Relaxed structures from a DFT study of these cases:
- Re (P63/mmc)
- pseudomorphic Re on Cu(110)

They can include metastable forms and reference structures, such as a clean host or a free molecule. Learned potentials proposed many of the starting structures, and made any amorphous part.

Whole layers (Cu11Re, net moment 0.8 μB), relaxed in r2SCAN+rVV10 with the first 3 atoms held:
12
Lattice="2.5177 0 0 0 3.5606 0 0 0 34.6" pbc="T T F"
Cu 0 0 2
Cu 1.259 1.78 3.259
Cu 0 0 4.518
Cu 1.259 1.78 5.777
Cu 0 0 7.039
Cu 1.259 1.78 8.296
Cu 0 0 9.559
Cu 1.259 1.78 10.819
Cu 0 0 12.079
Cu 1.259 1.78 13.335
Cu 0 0 14.655
Re 1.259 1.78 15.989

Whole layers (Cu11Re), relaxed in PBEsol with the first 3 atoms held:
12
Lattice="2.52 0 0 0 3.5638 0 0 0 34.6311" pbc="T T F"
Cu 0 0 2.002
Cu 1.26 1.782 3.262
Cu 0 0 4.522
Cu 1.26 1.782 5.778
Cu 0 0 7.04
Cu 1.26 1.782 8.299
Cu 0 0 9.559
Cu 1.26 1.782 10.821
Cu 0 0 12.074
Cu 1.26 1.782 13.341
Cu 0 0 14.64
Re 1.26 1.782 15.958

Whole layers (Cu11Re), relaxed in rev-vdW-DF2 with the first 3 atoms held:
12
Lattice="2.5511 0 0 0 3.6078 0 0 0 35.0588" pbc="T T F"
Cu 0 0 2.026
Cu 1.276 1.804 3.302
Cu 0 0 4.578
Cu 1.276 1.804 5.851
Cu 0 0 7.128
Cu 1.276 1.804 8.403
Cu 0 0 9.679
Cu 1.276 1.804 10.958
Cu 0 0 12.227
Cu 1.276 1.804 13.508
Cu 0 0 14.831
Re 1.276 1.804 16.144

Whole layers (Cu11Re, net moment 0.6 μB), relaxed in RPBE with the first 3 atoms held:
12
Lattice="2.5973 0 0 0 3.6731 0 0 0 35.6934" pbc="T T F"
Cu 0 0 2.063
Cu 1.299 1.837 3.362
Cu 0 0 4.661
Cu 1.299 1.837 5.958
Cu 0 0 7.259
Cu 1.299 1.837 8.557
Cu 0 0 9.857
Cu 1.299 1.837 11.159
Cu 0 0 12.452
Cu 1.299 1.837 13.755
Cu 0 0 15.132
Re 1.299 1.837 16.409

Whole layers (Cu11Re2), relaxed in r2SCAN+rVV10 with the first 3 atoms held:
13
Lattice="2.5177 0 0 0 3.5606 0 0 0 34.6" pbc="T T F"
Cu 0 0 2
Cu 1.259 1.78 3.259
Cu 0 0 4.518
Cu 1.259 1.78 5.776
Cu 0.001 0.001 7.034
Cu 1.258 1.781 8.293
Cu 0.001 0.001 9.549
Cu 1.261 1.782 10.813
Cu 2.517 0.001 12.058
Cu 1.273 1.782 13.348
Cu 0.029 0.002 14.549
Re 1.212 1.781 16.105
Re 0.341 0.001 17.504

Whole layers (Cu11Re2), relaxed in PBEsol with the first 3 atoms held:
13
Lattice="2.52 0 0 0 3.5638 0 0 0 34.6311" pbc="T T F"
Cu 0 0 2.002
Cu 1.26 1.782 3.262
Cu 0 0 4.522
Cu 1.261 1.782 5.779
Cu 0.002 0 7.038
Cu 1.261 1.782 8.297
Cu 0.002 0 9.555
Cu 1.264 1.782 10.82
Cu 0.002 0 12.066
Cu 1.276 1.782 13.357
Cu 0.033 0 14.562
Re 1.22 1.782 16.101
Re 0.32 0 17.491

Whole layers (Cu11Re2), relaxed in rev-vdW-DF2 with the first 3 atoms held:
13
Lattice="2.5511 0 0 0 3.6078 0 0 0 35.0588" pbc="T T F"
Cu 0 0 2.026
Cu 1.276 1.804 3.302
Cu 0 0 4.578
Cu 1.275 1.804 5.851
Cu 2.551 0 7.126
Cu 1.274 1.804 8.399
Cu 0 0.001 9.672
Cu 1.278 1.805 10.952
Cu 2.551 0.001 12.213
Cu 1.291 1.805 13.52
Cu 0.034 0.001 14.737
Re 1.23 1.804 16.293
Re 0.348 0.001 17.673

Whole layers (Cu11Re2), relaxed in RPBE with the first 3 atoms held:
13
Lattice="2.5973 0 0 0 3.6731 0 0 0 35.6934" pbc="T T F"
Cu 0 0 2.063
Cu 1.299 1.837 3.362
Cu 0 0 4.661
Cu 1.299 1.836 5.957
Cu 0.001 0 7.254
Cu 1.299 1.836 8.552
Cu 0.002 0 9.848
Cu 1.302 1.836 11.151
Cu 0 0 12.435
Cu 1.312 1.836 13.766
Cu 0.032 0 15.004
Re 1.246 1.836 16.56
Re 0.351 0 17.905

Whole layers (Cu11Re2), relaxed in r2SCAN+rVV10 with the first 3 atoms held:
13
Lattice="2.5177 0 0 0 3.5606 0 0 0 34.6" pbc="T T F"
Cu 0 0 2
Cu 1.259 1.78 3.259
Cu 0 0 4.518
Cu 1.258 1.78 5.775
Cu 2.517 0 7.032
Cu 1.257 1.78 8.288
Cu 2.515 0 9.545
Cu 1.256 1.78 10.807
Cu 2.514 0 12.052
Cu 1.254 1.78 13.341
Cu 2.512 0 14.541
Re 1.252 1.78 16.062
Re 2.511 0 17.426

Whole layers (Cu11Re2), relaxed in r2SCAN+rVV10 with the first 3 atoms held:
13
Lattice="2.5177 0 0 0 3.5606 0 0 0 34.6" pbc="T T F"
Cu 0 0 2
Cu 1.259 1.78 3.259
Cu 0 0 4.518
Cu 1.259 1.78 5.773
Cu 0 0 7.03
Cu 1.259 1.78 8.287
Cu 0 0 9.543
Cu 1.259 1.78 10.802
Cu 0 0 12.058
Cu 1.259 1.78 13.328
Cu 0 0 14.553
Re 1.259 1.78 16.147
Re 1.259 0 17.805

Whole layers (Cu11Re2), relaxed in r2SCAN+rVV10 with the first 3 atoms held:
13
Lattice="2.5177 0 0 0 3.5606 0 0 0 34.6" pbc="T T F"
Cu 0 0 2
Cu 1.259 1.78 3.259
Cu 0 0 4.518
Cu 1.259 1.78 5.776
Cu 0 0 7.033
Cu 1.259 1.78 8.294
Cu 0 0 9.547
Cu 1.259 1.78 10.82
Cu 0 0 12.042
Cu 1.259 1.78 13.394
Cu 0 0 14.478
Re 0 1.78 16.298
Re 1.259 0 17.647

Whole layers (Cu11Re2), relaxed in r2SCAN+rVV10 with the first 3 atoms held:
13
Lattice="2.5177 0 0 0 3.5606 0 0 0 34.6" pbc="T T F"
Cu 0 0 2
Cu 1.259 1.78 3.259
Cu 0 0 4.518
Cu 1.259 1.78 5.774
Cu 0 0 7.031
Cu 1.259 1.78 8.29
Cu 0 0 9.543
Cu 1.259 1.78 10.811
Cu 0 0 12.043
Cu 1.259 1.78 13.364
Cu 0 0 14.488
Re 0 1.78 16.343
Re 0 0 17.99

Whole layers (Cu11Re3), relaxed in PBEsol with the first 3 atoms held:
14
Lattice="2.52 0 0 0 3.5638 0 0 0 34.6311" pbc="T T F"
Cu 0 0 2.002
Cu 1.26 1.782 3.262
Cu 0 0 4.522
Cu 1.259 1.782 5.778
Cu 2.518 0 7.037
Cu 1.258 1.782 8.295
Cu 2.517 0 9.553
Cu 1.256 1.782 10.816
Cu 2.515 0 12.068
Cu 1.254 1.782 13.343
Cu 2.513 0 14.584
Re 1.252 1.782 16.058
Re 2.512 0 17.557
Re 1.252 1.782 18.884

Whole layers (Cu11Re3), relaxed in rev-vdW-DF2 with the first 3 atoms held:
14
Lattice="2.5511 0 0 0 3.6078 0 0 0 35.0588" pbc="T T F"
Cu 0 0 2.026
Cu 1.276 1.804 3.302
Cu 0 0 4.578
Cu 1.276 1.804 5.85
Cu 0.001 0 7.125
Cu 1.276 1.804 8.398
Cu 0.001 0 9.672
Cu 1.277 1.804 10.951
Cu 0.002 0 12.219
Cu 1.277 1.804 13.508
Cu 0.002 0 14.765
Re 1.278 1.804 16.246
Re 0.003 0 17.739
Re 1.278 1.804 19.052

Whole layers (Cu11Re3), relaxed in RPBE with the first 3 atoms held:
14
Lattice="2.5973 0 0 0 3.6731 0 0 0 35.6934" pbc="T T F"
Cu 0 0 2.063
Cu 1.299 1.837 3.362
Cu 0 0 4.661
Cu 1.297 1.837 5.956
Cu 2.594 0 7.254
Cu 1.293 1.837 8.551
Cu 2.589 0 9.848
Cu 1.289 1.837 11.15
Cu 2.585 0 12.442
Cu 1.285 1.837 13.753
Cu 2.582 0 15.041
Re 1.282 1.837 16.519
Re 2.58 0 17.995
Re 1.282 1.837 19.274

Whole layers (Cu11Re3), relaxed in r2SCAN+rVV10 with the first 3 atoms held:
14
Lattice="2.5177 0 0 0 3.5606 0 0 0 34.6" pbc="T T F"
Cu 0 0 2
Cu 1.259 1.78 3.259
Cu 0 0 4.518
Cu 1.259 1.78 5.775
Cu 0 0 7.031
Cu 1.259 1.78 8.29
Cu 0 0 9.546
Cu 1.259 1.78 10.807
Cu 0 0 12.061
Cu 1.259 1.78 13.326
Cu 0 0 14.59
Re 1.259 1.78 16.038
Re 1.259 0 18.035
Re 1.259 1.78 19.728

Whole layers (Cu11Re3), relaxed in r2SCAN+rVV10 with the first 3 atoms held:
14
Lattice="2.5177 0 0 0 3.5606 0 0 0 34.6" pbc="T T F"
Cu 0 0 2
Cu 1.259 1.78 3.259
Cu 0 0 4.518
Cu 1.259 1.78 5.774
Cu 0 0 7.031
Cu 1.259 1.78 8.289
Cu 0 0 9.544
Cu 1.259 1.78 10.812
Cu 0 0 12.039
Cu 1.259 1.78 13.382
Cu 0 0 14.477
Re 0 1.78 16.172
Re 1.259 0 17.955
Re 1.259 1.78 19.657

Whole layers (Cu11Re3, net moment 0.8 μB), relaxed in r2SCAN+rVV10 with the first 3 atoms held:
14
Lattice="2.5177 0 0 0 3.5606 0 0 0 34.6" pbc="T T F"
Cu 0 0 2
Cu 1.259 1.78 3.259
Cu 0 0 4.518
Cu 1.259 1.78 5.775
Cu 0 0 7.032
Cu 1.259 1.78 8.29
Cu 0 0 9.544
Cu 1.259 1.78 10.812
Cu 0 0 12.042
Cu 1.259 1.78 13.361
Cu 0 0 14.486
Re 0 1.78 16.234
Re 0 0 18.078
Re 1.259 1.78 19.604

Whole layers (Cu11Re3), relaxed in r2SCAN+rVV10 with the first 3 atoms held:
14
Lattice="2.5177 0 0 0 3.5606 0 0 0 34.6" pbc="T T F"
Cu 0 0 2
Cu 1.259 1.78 3.259
Cu 0 0 4.518
Cu 1.257 1.78 5.774
Cu 2.514 0 7.032
Cu 1.254 1.78 8.289
Cu 2.51 0 9.546
Cu 1.25 1.78 10.808
Cu 2.507 0 12.058
Cu 1.245 1.78 13.332
Cu 2.502 0 14.569
Re 1.241 1.78 16.051
Re 2.5 0 17.569
Re 1.241 1.78 18.909

Whole layers (Cu11Re, net moment 0.5 μB), relaxed in r2SCAN+rVV10 with the first 3 atoms held:
12
Lattice="2.5177 0 0 0 3.5606 0 0 0 34.6" pbc="T T F"
Cu 0 0 2
Cu 1.259 1.78 3.259
Cu 0 0 4.518
Cu 1.259 1.78 5.775
Cu 0 0 7.045
Cu 1.259 1.78 8.294
Cu 0 0 9.572
Cu 1.259 1.78 10.813
Cu 0 0 12.102
Cu 1.259 1.78 13.349
Re 0 0 14.818
Cu 1.259 1.78 16.128

Whole layers (Cu11Re), relaxed in PBEsol with the first 3 atoms held:
12
Lattice="2.52 0 0 0 3.5638 0 0 0 34.6311" pbc="T T F"
Cu 0 0 2.002
Cu 1.26 1.782 3.262
Cu 0 0 4.522
Cu 1.26 1.782 5.778
Cu 0 0 7.05
Cu 1.26 1.782 8.299
Cu 0 0 9.579
Cu 1.26 1.782 10.818
Cu 0 0 12.114
Cu 1.26 1.782 13.353
Re 0 0 14.818
Cu 1.26 1.782 16.117

Whole layers (Cu11Re), relaxed in rev-vdW-DF2 with the first 3 atoms held:
12
Lattice="2.5511 0 0 0 3.6078 0 0 0 35.0588" pbc="T T F"
Cu 0 0 2.026
Cu 1.276 1.804 3.302
Cu 0 0 4.578
Cu 1.276 1.804 5.851
Cu 0 0 7.139
Cu 1.276 1.804 8.403
Cu 0 0 9.701
Cu 1.276 1.804 10.955
Cu 0 0 12.268
Cu 1.276 1.804 13.522
Re 0 0 14.992
Cu 1.276 1.804 16.305

Whole layers (Cu11Re, net moment 0.3 μB), relaxed in RPBE with the first 3 atoms held:
12
Lattice="2.5973 0 0 0 3.6731 0 0 0 35.6934" pbc="T T F"
Cu 0 0 2.063
Cu 1.299 1.837 3.362
Cu 0 0 4.661
Cu 1.299 1.837 5.956
Cu 0 0 7.267
Cu 1.299 1.837 8.554
Cu 0 0 9.875
Cu 1.299 1.837 11.152
Cu 0 0 12.489
Cu 1.299 1.837 13.769
Re 0 0 15.233
Cu 1.299 1.837 16.535
